Relaxed surfaces of SbNa5O5 (C2/c)

Miller indices refer to the conventional cell with roughly a = 6.2 Å, b = 10.2 Å, c = 10.1 Å, beta = 109.0°. A slab's termination, or an adsorbate's site, needn't be the most stable one. Unless it was free, the lattice is the bulk crystal's, which may come from another functional.

A (010) slab (30 Na, 30 O and 6 Sb atoms), relaxed in r2SCAN:
66
Lattice="6.3191 0 0 -3.0551 9.6927 0 0 0 28.1667" pbc="T T F"
Na 0.816 2.423 7.415
O 5.363 1.106 7.867
O 2.588 3.741 7.867
Na 3.892 5.522 7.855
Na 1.004 9.017 7.855
O 2.575 0.988 8.024
O -0.943 3.858 8.024
Na 0.95 5.243 8.06
O 2.448 7.27 8.107
Na -2.373 9.297 8.06
Sb 3.976 2.423 8.246
Sb 2.448 7.27 10.046
O 3.976 2.423 10.17
Na 2.498 0.536 10.34
Na -0.866 4.31 10.34
O 1.023 5.882 10.263
O -2.446 8.657 10.263
Na 5.536 0.772 10.534
Na 2.415 4.074 10.534
O 3.754 5.927 10.602
O 1.142 8.612 10.602
Na -0.712 7.27 10.791
Na 3.976 2.423 12.442
O 2.116 1.09 12.579
O -0.484 3.757 12.579
Na 0.842 5.591 12.66
Na -2.265 8.948 12.66
Na 4.115 5.349 12.893
Na 0.781 9.19 12.893
O 5.71 1.027 12.98
O 2.241 3.82 12.98
O -0.712 7.27 13.078
Sb 0.816 2.423 13.168
Sb -0.712 7.27 14.999
O 0.816 2.423 15.089
O 4.182 5.873 15.187
O 0.714 8.666 15.187
Na 5.643 0.503 15.274
Na 2.309 4.344 15.274
Na 2.37 0.745 15.507
Na -0.738 4.102 15.507
O 0.589 5.936 15.587
O -2.012 8.603 15.587
Na 2.448 7.27 15.724
Na 0.816 2.423 17.375
O 5.282 1.081 17.564
O 2.67 3.766 17.564
Na 4.008 5.619 17.633
Na 0.888 8.92 17.633
Na 0.971 5.383 17.827
Na -2.394 9.157 17.827
O 2.551 1.036 17.903
O -0.919 3.811 17.903
O 2.448 7.27 17.997
Sb 3.976 2.423 18.121
Sb 2.448 7.27 19.92
Na 2.478 0.396 20.107
O 3.976 2.423 20.06
Na -0.846 4.45 20.107
O 1.047 5.835 20.143
O -2.471 8.705 20.143
Na 5.419 0.676 20.312
Na 2.532 4.171 20.312
O 3.836 5.952 20.3
O 1.06 8.587 20.3
Na -0.712 7.27 20.751
